Relaxed structures from a DFT study of the etch step (*C)3SiH + H2O(g) + H2O(g) → (*C)3Si(OH) + H2(g) + H2O(g) (H2O replacing H, with a second H2O as the proton's relay) on 4H-SiC(0001), with one H on each top Si atom

They can include metastable forms, forms that only their symmetry keeps from distorting, and reference structures, such as a clean host or a free molecule. Many lattices were held, and may come from another functional. Learned potentials proposed many of the starting structures, and made any amorphous part.

A slab (48 C, 28 H, 2 O and 48 Si atoms), relaxed in r2SCAN+rVV10 with the first 36 atoms held:
126
Lattice="10.6518 0 0 -5.3259 9.2248 0 0 0 27.5" pbc="T T F"
H 0 0 6
H 5.326 0 6
H 2.663 1.537 6
H 7.989 1.537 6
H 0 3.075 6
H 5.326 3.075 6
H -2.663 4.612 6
H 2.663 4.612 6
H 0 6.15 6
H 5.326 6.15 6
H -2.663 7.687 6
H 2.663 7.687 6
C 0 0 7.098
C 5.326 0 7.098
C 2.663 1.537 7.098
C 7.989 1.537 7.098
C 0 3.075 7.098
C 5.326 3.075 7.098
C -2.663 4.612 7.098
C 2.663 4.612 7.098
C 0 6.15 7.098
C 5.326 6.15 7.098
C -2.663 7.687 7.098
C 2.663 7.687 7.098
Si 3.551 0 7.729
Si 8.877 0 7.729
Si 0.888 1.537 7.729
Si 6.214 1.537 7.729
Si -1.775 3.075 7.729
Si 3.551 3.075 7.729
Si 0.888 4.612 7.729
Si 6.213 4.612 7.729
Si -1.775 6.15 7.729
Si 3.551 6.15 7.729
Si -4.438 7.687 7.729
Si 0.888 7.687 7.729
C 3.551 0 9.615
C 8.877 0 9.615
C 0.888 1.537 9.615
C 6.214 1.537 9.615
C -1.775 3.075 9.615
C 3.551 3.075 9.615
C 0.888 4.612 9.615
C 6.214 4.612 9.615
C -1.775 6.149 9.615
C 3.551 6.15 9.615
C -4.438 7.687 9.615
C 0.888 7.687 9.615
Si 0 0 10.244
Si 5.326 0 10.244
Si 2.663 1.537 10.243
Si 7.989 1.538 10.244
Si 0 3.074 10.243
Si 5.326 3.075 10.244
Si -2.663 4.612 10.244
Si 2.663 4.612 10.243
Si 0 6.15 10.243
Si 5.326 6.15 10.243
Si -2.663 7.687 10.243
Si 2.663 7.687 10.243
C 0 -0.001 12.126
C 5.326 0 12.126
C 2.664 1.537 12.125
C 7.989 1.537 12.126
C 0 3.074 12.125
C 5.327 3.075 12.127
C -2.663 4.612 12.126
C 2.664 4.612 12.126
C 0 6.15 12.125
C 5.326 6.15 12.125
C -2.663 7.687 12.125
C 2.663 7.687 12.126
Si 1.776 0 12.76
Si 7.102 0 12.761
Si -0.888 1.537 12.76
Si 4.439 1.538 12.761
Si 1.776 3.074 12.758
Si 7.101 3.074 12.764
Si -0.888 4.612 12.757
Si 4.439 4.612 12.762
Si -3.551 6.15 12.759
Si 1.776 6.15 12.758
Si -0.888 7.688 12.758
Si 4.438 7.687 12.761
C 1.777 3.074 14.649
C -3.551 6.15 14.649
C 1.776 -0.001 14.652
C 7.102 0 14.652
C -0.887 1.537 14.65
C 4.439 1.537 14.652
C 7.102 3.075 14.656
C -0.887 4.611 14.65
C 4.438 4.612 14.653
C 1.776 6.15 14.651
C -0.888 7.687 14.651
C 4.438 7.687 14.652
Si 0 0 15.269
Si 5.327 0.001 15.271
Si 2.665 1.536 15.267
Si 7.989 1.537 15.28
Si 0.001 3.072 15.258
Si 5.327 3.075 15.281
Si 2.664 4.611 15.266
Si 7.987 4.613 15.271
Si 0 6.149 15.253
Si 5.326 6.149 15.272
Si -2.664 7.686 15.267
Si 2.663 7.689 15.269
H 0.001 0.001 16.759
H 2.661 1.539 16.758
H 7.996 1.533 16.766
H 0.005 3.072 16.751
H 5.321 3.075 16.767
H -2.657 4.629 16.758
H 2.654 4.611 16.757
H 0.001 6.152 16.75
H 5.328 6.151 16.761
H -2.66 7.682 16.758
H 2.661 7.685 16.759
H -0.001 9.22 16.761
H -0.774 5.193 18.416
O 7.315 3.141 18.926
H 8.152 3.628 19.033
H -0.121 3.931 18.959
O -0.849 4.54 19.123
H 6.995 3.014 19.824

A slab (48 C, 28 H, 2 O and 48 Si atoms), relaxed in r2SCAN+rVV10 with the first 36 atoms held:
126
Lattice="10.6518 0 0 -5.3259 9.2248 0 0 0 27.5" pbc="T T F"
H 0 0 6
H 5.326 0 6
H 2.663 1.537 6
H 7.989 1.537 6
H 0 3.075 6
H 5.326 3.075 6
H -2.663 4.612 6
H 2.663 4.612 6
H 0 6.15 6
H 5.326 6.15 6
H -2.663 7.687 6
H 2.663 7.687 6
C 0 0 7.098
C 5.326 0 7.098
C 2.663 1.537 7.098
C 7.989 1.537 7.098
C 0 3.075 7.098
C 5.326 3.075 7.098
C -2.663 4.612 7.098
C 2.663 4.612 7.098
C 0 6.15 7.098
C 5.326 6.15 7.098
C -2.663 7.687 7.098
C 2.663 7.687 7.098
Si 3.551 0 7.729
Si 8.877 0 7.729
Si 0.888 1.537 7.729
Si 6.214 1.537 7.729
Si -1.775 3.075 7.729
Si 3.551 3.075 7.729
Si 0.888 4.612 7.729
Si 6.213 4.612 7.729
Si -1.775 6.15 7.729
Si 3.551 6.15 7.729
Si -4.438 7.687 7.729
Si 0.888 7.687 7.729
C 3.551 0 9.615
C 8.877 0 9.615
C 0.888 1.538 9.615
C 6.214 1.537 9.615
C -1.775 3.075 9.615
C 3.551 3.075 9.615
C 0.888 4.612 9.615
C 6.214 4.612 9.615
C -1.775 6.15 9.615
C 3.551 6.15 9.615
C -4.438 7.688 9.615
C 0.888 7.687 9.615
Si 0 0 10.244
Si 5.326 0 10.244
Si 2.663 1.537 10.243
Si 7.989 1.537 10.243
Si 0 3.075 10.244
Si 5.326 3.075 10.243
Si -2.662 4.612 10.244
Si 2.663 4.612 10.243
Si 0 6.15 10.245
Si 5.326 6.15 10.243
Si -2.663 7.687 10.244
Si 2.663 7.687 10.243
C 0 0.001 12.125
C 5.326 -0.001 12.126
C 2.664 1.537 12.125
C 7.989 1.537 12.126
C 0 3.076 12.127
C 5.326 3.074 12.125
C -2.662 4.612 12.127
C 2.664 4.613 12.124
C 0 6.149 12.127
C 5.326 6.15 12.125
C -2.663 7.687 12.126
C 2.663 7.688 12.125
Si 1.776 0.001 12.76
Si 7.101 -0.001 12.76
Si -0.888 1.538 12.761
Si 4.439 1.537 12.759
Si 1.776 3.075 12.759
Si 7.101 3.075 12.759
Si -0.886 4.612 12.764
Si 4.438 4.612 12.757
Si -3.55 6.15 12.758
Si 1.776 6.15 12.76
Si -0.887 7.687 12.763
Si 4.438 7.688 12.759
C 1.776 0 14.65
C 7.102 0 14.65
C 1.777 3.075 14.649
C 4.437 4.612 14.648
C 1.777 6.15 14.649
C -0.888 1.537 14.652
C 4.439 1.538 14.651
C 7.104 3.08 14.652
C -0.889 4.612 14.66
C -3.548 6.146 14.652
C -0.887 7.688 14.653
C 4.439 7.688 14.652
Si 0.002 0.001 15.27
Si 5.327 0 15.272
Si 2.663 1.538 15.268
Si 7.989 1.537 15.27
Si 0.004 3.071 15.272
Si 5.326 3.076 15.261
Si -2.657 4.614 15.255
Si 2.661 4.613 15.27
Si 5.325 6.149 15.257
Si 0.004 6.153 15.281
Si -2.661 7.689 15.272
Si 2.662 7.687 15.27
H 0.003 0 16.76
H 5.329 0.005 16.76
H 2.663 1.538 16.758
H 7.987 1.525 16.759
H 0.025 3.056 16.759
H 5.326 3.081 16.754
H 2.665 4.612 16.76
H 5.328 6.139 16.752
H 0.028 6.164 16.765
H -2.67 7.702 16.76
H 2.663 7.688 16.759
O -2.557 4.617 16.91
H 7.287 4.732 17.421
H -1.174 4.602 18.308
O -0.617 4.726 19.09
H -0.401 7.279 19.347
H -0.414 8.024 19.305
H -0.399 3.836 19.378

A slab (48 C, 28 H, 2 O and 48 Si atoms), relaxed in r2SCAN+rVV10 with the first 36 atoms held:
126
Lattice="10.6518 0 0 -5.3259 9.2248 0 0 0 27.5" pbc="T T F"
H 0 0 6
H 5.326 0 6
H 2.663 1.537 6
H 7.989 1.537 6
H 0 3.075 6
H 5.326 3.075 6
H -2.663 4.612 6
H 2.663 4.612 6
H 0 6.15 6
H 5.326 6.15 6
H -2.663 7.687 6
H 2.663 7.687 6
C 0 0 7.098
C 5.326 0 7.098
C 2.663 1.537 7.098
C 7.989 1.537 7.098
C 0 3.075 7.098
C 5.326 3.075 7.098
C -2.663 4.612 7.098
C 2.663 4.612 7.098
C 0 6.15 7.098
C 5.326 6.15 7.098
C -2.663 7.687 7.098
C 2.663 7.687 7.098
Si 3.551 0 7.729
Si 8.877 0 7.729
Si 0.888 1.537 7.729
Si 6.214 1.537 7.729
Si -1.775 3.075 7.729
Si 3.551 3.075 7.729
Si 0.888 4.612 7.729
Si 6.213 4.612 7.729
Si -1.775 6.15 7.729
Si 3.551 6.15 7.729
Si -4.438 7.687 7.729
Si 0.888 7.687 7.729
C 3.551 0 9.615
C 8.876 0 9.615
C 0.888 1.537 9.615
C 6.214 1.537 9.615
C -1.775 3.075 9.615
C 3.551 3.075 9.615
C 0.888 4.612 9.615
C 6.214 4.612 9.615
C -1.775 6.15 9.615
C 3.55 6.15 9.615
C -4.438 7.687 9.615
C 0.888 7.687 9.615
Si 0 0 10.244
Si 5.326 0 10.244
Si 2.663 1.538 10.243
Si 7.989 1.537 10.244
Si 0 3.075 10.244
Si 5.326 3.075 10.243
Si -2.663 4.612 10.243
Si 2.663 4.612 10.244
Si 0 6.149 10.243
Si 5.326 6.15 10.242
Si -2.663 7.688 10.243
Si 2.663 7.687 10.243
C 0 0 12.126
C 5.326 0 12.126
C 2.663 1.538 12.125
C 7.989 1.537 12.125
C 0 3.075 12.126
C 5.326 3.075 12.125
C -2.663 4.612 12.125
C 2.663 4.612 12.126
C 0 6.149 12.126
C 5.325 6.15 12.125
C -2.663 7.688 12.125
C 2.663 7.687 12.126
Si 1.775 0.001 12.758
Si 7.102 0 12.761
Si -0.888 1.538 12.763
Si 4.438 1.538 12.76
Si 1.775 3.075 12.761
Si 7.101 3.074 12.76
Si -0.887 4.612 12.762
Si 4.438 4.612 12.758
Si -3.551 6.15 12.756
Si 1.775 6.15 12.761
Si -0.887 7.687 12.759
Si 4.438 7.688 12.759
C 7.101 3.074 14.649
C -3.551 6.151 14.648
C 1.775 0.001 14.651
C 7.101 0 14.652
C -0.888 1.537 14.653
C 4.439 1.538 14.652
C 1.776 3.075 14.651
C -0.888 4.611 14.652
C 4.439 4.613 14.651
C 1.774 6.15 14.653
C -0.887 7.687 14.652
C 4.437 7.688 14.651
Si -0.001 0.001 15.269
Si 5.327 0.001 15.269
Si 2.663 1.54 15.269
Si 7.989 1.538 15.275
Si 0.001 3.075 15.282
Si 5.328 3.075 15.267
Si -2.663 4.611 15.269
Si 2.662 4.612 15.269
Si -0.002 6.147 15.274
Si 5.326 6.15 15.257
Si -2.663 7.688 15.252
Si 2.661 7.687 15.269
H -2.663 7.695 16.748
H 2.663 1.535 16.759
H 7.986 1.539 16.763
H 0.006 3.074 16.767
H 5.329 3.08 16.759
H 2.668 4.612 16.759
H 7.973 4.619 16.754
H -0.006 6.152 16.763
H 5.328 6.152 16.752
H 2.665 7.687 16.759
H -5.322 9.218 16.76
H -0.003 9.223 16.76
H -3.127 6.691 18.412
H 6.413 5.729 18.797
O -1.482 3.923 18.961
H -2.121 4.649 19.073
O -3.383 6.057 19.094
H -1.195 3.715 19.854

A slab (48 C, 28 H, 2 O and 48 Si atoms), relaxed in r2SCAN+rVV10 with the first 36 atoms held:
126
Lattice="10.6518 0 0 -5.3259 9.2248 0 0 0 27.5" pbc="T T F"
H 0 0 6
H 5.326 0 6
H 2.663 1.537 6
H 7.989 1.537 6
H 0 3.075 6
H 5.326 3.075 6
H -2.663 4.612 6
H 2.663 4.612 6
H 0 6.15 6
H 5.326 6.15 6
H -2.663 7.687 6
H 2.663 7.687 6
C 0 0 7.098
C 5.326 0 7.098
C 2.663 1.537 7.098
C 7.989 1.537 7.098
C 0 3.075 7.098
C 5.326 3.075 7.098
C -2.663 4.612 7.098
C 2.663 4.612 7.098
C 0 6.15 7.098
C 5.326 6.15 7.098
C -2.663 7.687 7.098
C 2.663 7.687 7.098
Si 3.551 0 7.729
Si 8.877 0 7.729
Si 0.888 1.537 7.729
Si 6.214 1.537 7.729
Si -1.775 3.075 7.729
Si 3.551 3.075 7.729
Si 0.888 4.612 7.729
Si 6.213 4.612 7.729
Si -1.775 6.15 7.729
Si 3.551 6.15 7.729
Si -4.438 7.687 7.729
Si 0.888 7.687 7.729
C 3.551 0 9.615
C 8.877 0 9.615
C 0.887 1.537 9.615
C 6.214 1.537 9.615
C -1.775 3.075 9.615
C 3.551 3.075 9.615
C 0.888 4.612 9.615
C 6.214 4.612 9.615
C -1.775 6.15 9.615
C 3.551 6.15 9.615
C -4.438 7.687 9.615
C 0.888 7.687 9.615
Si 0 0 10.244
Si 5.326 0 10.243
Si 2.663 1.537 10.243
Si 7.989 1.538 10.243
Si 0 3.075 10.244
Si 5.326 3.075 10.243
Si -2.663 4.612 10.244
Si 2.663 4.613 10.243
Si 0 6.15 10.244
Si 5.326 6.15 10.243
Si -2.663 7.687 10.244
Si 2.663 7.687 10.243
C 0 0 12.126
C 5.326 -0.001 12.125
C 2.663 1.537 12.125
C 7.989 1.537 12.125
C 0 3.075 12.126
C 5.326 3.075 12.125
C -2.663 4.612 12.126
C 2.663 4.613 12.125
C 0 6.15 12.126
C 5.326 6.15 12.126
C -2.663 7.687 12.126
C 2.663 7.687 12.125
Si 1.775 0 12.76
Si 7.101 -0.001 12.758
Si -0.887 1.538 12.761
Si 4.438 1.537 12.756
Si 1.775 3.075 12.759
Si 7.102 3.075 12.759
Si -0.888 4.612 12.763
Si 4.438 4.613 12.758
Si -3.55 6.15 12.761
Si 1.775 6.15 12.761
Si -0.888 7.687 12.761
Si 4.438 7.687 12.76
C 4.438 1.537 14.649
C 1.776 3.075 14.649
C 1.775 9.223 14.647
C 1.775 0 14.653
C -0.888 1.538 14.653
C 7.102 3.075 14.652
C -0.888 4.612 14.654
C 4.438 4.613 14.652
C -3.55 6.15 14.652
C 1.775 6.149 14.652
C -0.888 7.687 14.653
C 4.438 7.688 14.652
Si -0.001 0.001 15.269
Si 2.662 1.539 15.265
Si 7.988 1.534 15.269
Si 0.001 3.075 15.277
Si 5.327 3.074 15.25
Si -2.662 4.613 15.278
Si 2.661 4.611 15.268
Si -0.001 6.148 15.274
Si 5.328 6.151 15.268
Si -2.663 7.687 15.27
Si 2.662 7.687 15.269
Si 0.002 9.223 15.265
H 5.318 3.075 16.748
H -0.001 0.001 16.76
H 5.33 0.009 16.757
H 2.669 1.541 16.757
H 7.979 1.526 16.757
H 0.013 3.075 16.762
H 2.663 4.61 16.758
H 7.982 4.612 16.766
H 5.326 6.15 16.758
H 0.001 6.151 16.762
H -2.664 7.688 16.76
H 2.661 7.691 16.759
H 5.972 2.116 18.307
O -1.574 2.923 19.003
O 6.448 1.827 19.096
H -0.977 2.182 19.135
H 8.189 2.531 19.068
H 5.902 2.114 19.835

A slab (48 C, 28 H, 2 O and 48 Si atoms), relaxed in r2SCAN+rVV10 with the first 36 atoms held:
126
Lattice="10.6518 0 0 -5.3259 9.2248 0 0 0 27.5" pbc="T T F"
H 0 0 6
H 5.326 0 6
H 2.663 1.537 6
H 7.989 1.537 6
H 0 3.075 6
H 5.326 3.075 6
H -2.663 4.612 6
H 2.663 4.612 6
H 0 6.15 6
H 5.326 6.15 6
H -2.663 7.687 6
H 2.663 7.687 6
C 0 0 7.098
C 5.326 0 7.098
C 2.663 1.537 7.098
C 7.989 1.537 7.098
C 0 3.075 7.098
C 5.326 3.075 7.098
C -2.663 4.612 7.098
C 2.663 4.612 7.098
C 0 6.15 7.098
C 5.326 6.15 7.098
C -2.663 7.687 7.098
C 2.663 7.687 7.098
Si 3.551 0 7.729
Si 8.877 0 7.729
Si 0.888 1.537 7.729
Si 6.214 1.537 7.729
Si -1.775 3.075 7.729
Si 3.551 3.075 7.729
Si 0.888 4.612 7.729
Si 6.213 4.612 7.729
Si -1.775 6.15 7.729
Si 3.551 6.15 7.729
Si -4.438 7.687 7.729
Si 0.888 7.687 7.729
C 3.551 0 9.615
C 8.877 0 9.615
C 0.888 1.537 9.615
C 6.214 1.537 9.615
C -1.775 3.075 9.615
C 3.551 3.075 9.615
C 0.888 4.612 9.615
C 6.214 4.612 9.615
C -1.775 6.15 9.615
C 3.551 6.15 9.615
C -4.438 7.687 9.615
C 0.888 7.687 9.615
Si 0 0 10.244
Si 5.326 0 10.243
Si 2.663 1.537 10.243
Si 7.989 1.537 10.243
Si 0 3.075 10.243
Si 5.326 3.075 10.244
Si -2.663 4.612 10.244
Si 2.663 4.612 10.244
Si 0 6.15 10.243
Si 5.326 6.149 10.244
Si -2.663 7.687 10.243
Si 2.663 7.687 10.243
C 0 0 12.126
C 5.326 0 12.125
C 2.663 1.537 12.125
C 7.989 1.537 12.125
C 0 3.075 12.126
C 5.326 3.075 12.126
C -2.663 4.612 12.125
C 2.663 4.612 12.126
C 0 6.15 12.126
C 5.326 6.149 12.126
C -2.663 7.687 12.125
C 2.663 7.687 12.125
Si 1.775 0 12.76
Si 7.102 0 12.758
Si -0.887 1.537 12.76
Si 4.438 1.538 12.757
Si 1.775 3.075 12.76
Si 7.102 3.075 12.76
Si -0.888 4.612 12.76
Si 4.439 4.613 12.764
Si -3.551 6.149 12.762
Si 1.776 6.15 12.76
Si -0.888 7.687 12.758
Si 4.439 7.687 12.761
C 4.438 1.537 14.647
C 7.102 3.075 14.649
C 1.775 -0.001 14.651
C 7.101 0 14.652
C -0.888 1.537 14.652
C 1.776 3.074 14.651
C -0.887 4.612 14.652
C 4.439 4.612 14.656
C -3.55 6.15 14.652
C 1.776 6.149 14.651
C -0.888 7.687 14.651
C 4.438 7.688 14.651
Si 5.325 0.001 15.251
Si 10.651 -0.001 15.27
Si 2.663 1.537 15.265
Si 7.989 1.54 15.269
Si 0 3.075 15.269
Si 5.328 3.074 15.271
Si -2.663 4.612 15.273
Si 2.664 4.612 15.271
Si 0.001 6.149 15.267
Si 5.327 6.151 15.281
Si -2.664 7.687 15.269
Si 2.665 7.686 15.268
H -0.004 9.223 16.749
H 0.002 0.001 16.76
H 2.669 1.535 16.756
H 7.984 1.537 16.76
H 0.002 3.074 16.759
H 5.333 3.059 16.758
H -2.662 4.61 16.762
H 2.651 4.61 16.76
H 0.002 6.153 16.758
H 5.327 6.157 16.767
H -2.658 7.693 16.759
H 2.661 7.686 16.759
H 4.734 1.165 18.321
O 4.648 4.574 18.993
H 3.725 4.843 18.968
O 4.618 1.704 19.112
H 4.615 3.608 19.074
H 4.273 1.107 19.781
